Relaxed crystal structures

Ni12CuGe3 (P4/mmm), relaxed in r2SCAN:
{"group": "P4/mmm", "cell": {"a": 3.53, "c": 14.079}, "sites": [["Ni", "1a", 0, 0, 0], ["Ni", "1b", 0, 0, 0.5], ["Ni", "2g", 0, 0, 0.2504], ["Ni", "4i", 0, 0.5, 0.1235], ["Ni", "4i", 0, 0.5, 0.3742], ["Cu", "1c", 0.5, 0.5, 0], ["Ge", "1d", 0.5, 0.5, 0.5], ["Ge", "2h", 0.5, 0.5, 0.2461]]}

Ni2HfGe (Fm-3m), relaxed in r2SCAN:
{"group": "Fm-3m", "cell": {"a": 6.015}, "sites": [["Ni", "8c", 0.25, 0.25, 0.25], ["Hf", "4a", 0, 0, 0], ["Ge", "4b", 0.5, 0.5, 0.5]]}
